Relaxed crystal structures

Bi12TiO20 (I23), relaxed in HSE06:
{"group": "I23", "cell": {"a": 10.239}, "sites": [["Bi", "24f", 0.0172, 0.1773, 0.3184], ["Ti", "2a", 0, 0, 0], ["O", "8c", 0.1925, 0.1925, 0.1925], ["O", "8c", 0.3974, 0.3974, 0.3974], ["O", "24f", 0.013, 0.3663, 0.7433]]}

TiSn3O8 (Pc), relaxed in r2SCAN:
{"group": "Pn", "cell": {"a": 4.718, "b": 18.906, "c": 3.154, "beta": 89.97}, "sites": [["Ti", "2a", 0, 0.9417, 0.045], ["Sn", "2a", 0.0073, 0.1808, -0.022], ["Sn", "2a", 0.0083, 0.6915, -0.0229], ["Sn", "2a", 0.0079, 0.4362, -0.023], ["O", "2a", 0.3037, 0.0121, -0.0246], ["O", "2a", 0.7069, 0.8689, -0.0222], ["O", "2a", 0.313, 0.2588, -0.0228], ["O", "2a", 0.6879, 0.1054, -0.0239], ["O", "2a", 0.3147, 0.7692, -0.0228], ["O", "2a", 0.705, 0.6131, -0.023], ["O", "2a", 0.3107, 0.5148, -0.0229], ["O", "2a", 0.7046, 0.3577, -0.023]]}

TiSn3O8 (Pc), relaxed in HSE06:
{"group": "Pn", "cell": {"a": 4.71, "b": 18.88, "c": 3.142, "beta": 89.97}, "sites": [["Ti", "2a", 0, 0.9418, 0.045], ["Sn", "2a", 0.0076, 0.1805, -0.0224], ["Sn", "2a", 0.0085, 0.6917, -0.0233], ["Sn", "2a", 0.0083, 0.4361, -0.0233], ["O", "2a", 0.3045, 0.0121, -0.0257], ["O", "2a", 0.7073, 0.869, -0.0221], ["O", "2a", 0.3134, 0.2587, -0.0231], ["O", "2a", 0.6876, 0.105, -0.0257], ["O", "2a", 0.315, 0.7696, -0.0233], ["O", "2a", 0.705, 0.6131, -0.0234], ["O", "2a", 0.3114, 0.5148, -0.0232], ["O", "2a", 0.7047, 0.3575, -0.0234]]}

TiSn5O12 (Pc), relaxed in HSE06:
{"group": "Pn", "cell": {"a": 4.725, "b": 28.396, "c": 3.159, "beta": 89.98}, "sites": [["Ti", "2a", 0.0006, 0.9615, 0.0496], ["Sn", "2a", 0.0092, 0.1196, -0.022], ["Sn", "2a", 0.0101, 0.7959, -0.023], ["Sn", "2a", 0.0098, 0.2886, -0.023], ["Sn", "2a", 0.01, 0.6268, -0.023], ["Sn", "2a", 0.0099, 0.4577, -0.0229], ["O", "2a", 0.3054, 0.0079, -0.0258], ["O", "2a", 0.7079, 0.9133, -0.0215], ["O", "2a", 0.3162, 0.1711, -0.0229], ["O", "2a", 0.6882, 0.0698, -0.0262], ["O", "2a", 0.318, 0.8473, -0.0231], ["O", "2a", 0.7054, 0.744, -0.023], ["O", "2a", 0.3139, 0.3406, -0.0229], ["O", "2a", 0.705, 0.2368, -0.0231], ["O", "2a", 0.3141, 0.6788, -0.0229], ["O", "2a", 0.7062, 0.5748, -0.023], ["O", "2a", 0.3137, 0.5098, -0.0229], ["O", "2a", 0.7061, 0.4057, -0.023]]}

HgTiO3 (R-3), relaxed in HSE06:
{"group": "R-3", "cell": {"a": 5.282, "c": 15.271}, "sites": [["Hg", "6c", 0, 0, 0.3703], ["Ti", "6c", 0, 0, 0.153], ["O", "18f", 0.324, 0.0521, 0.2379]]}

TiSn5O12 (P-421m), relaxed in HSE06:
{"group": "P-42_1m", "cell": {"a": 4.724, "c": 18.92}, "sites": [["Ti", "2c", 0, 0.5, 0.0383], ["Sn", "2c", 0, 0.5, 0.8804], ["Sn", "2c", 0, 0.5, 0.2034], ["Sn", "2c", 0, 0.5, 0.7114], ["Sn", "2c", 0, 0.5, 0.3729], ["Sn", "2c", 0, 0.5, 0.5422], ["O", "4e", 0.3017, 0.8017, 0.036], ["O", "4e", 0.3093, 0.8093, 0.8822], ["O", "4e", 0.3061, 0.8061, 0.2039], ["O", "4e", 0.3061, 0.8061, 0.7117], ["O", "4e", 0.3061, 0.8061, 0.3731], ["O", "4e", 0.3061, 0.8061, 0.5424]]}

TiSn5O12 (P-421m), relaxed in HSE06:
{"group": "P-42_1m", "cell": {"a": 4.727, "c": 37.816}, "sites": [["Ti", "2c", 0, 0.5, 0.0189], ["Ti", "2c", 0, 0.5, 0.9426], ["Sn", "2c", 0, 0.5, 0.0981], ["Sn", "2c", 0, 0.5, 0.86], ["Sn", "2c", 0, 0.5, 0.1826], ["Sn", "2c", 0, 0.5, 0.7752], ["Sn", "2c", 0, 0.5, 0.2672], ["Sn", "2c", 0, 0.5, 0.6905], ["Sn", "2c", 0, 0.5, 0.3519], ["Sn", "2c", 0, 0.5, 0.6058], ["Sn", "2c", 0, 0.5, 0.4365], ["Sn", "2c", 0, 0.5, 0.5212], ["O", "4e", 0.3084, 0.8084, 0.0194], ["O", "4e", 0.302, 0.802, 0.9437], ["O", "4e", 0.3092, 0.8092, 0.0971], ["O", "4e", 0.306, 0.806, 0.8597], ["O", "4e", 0.3062, 0.8062, 0.1824], ["O", "4e", 0.3061, 0.8061, 0.7751], ["O", "4e", 0.3061, 0.8061, 0.2672], ["O", "4e", 0.3061, 0.8061, 0.6905], ["O", "4e", 0.3061, 0.8061, 0.3518], ["O", "4e", 0.3061, 0.8061, 0.6058], ["O", "4e", 0.3061, 0.8061, 0.4365], ["O", "4e", 0.3061, 0.8061, 0.5212]]}
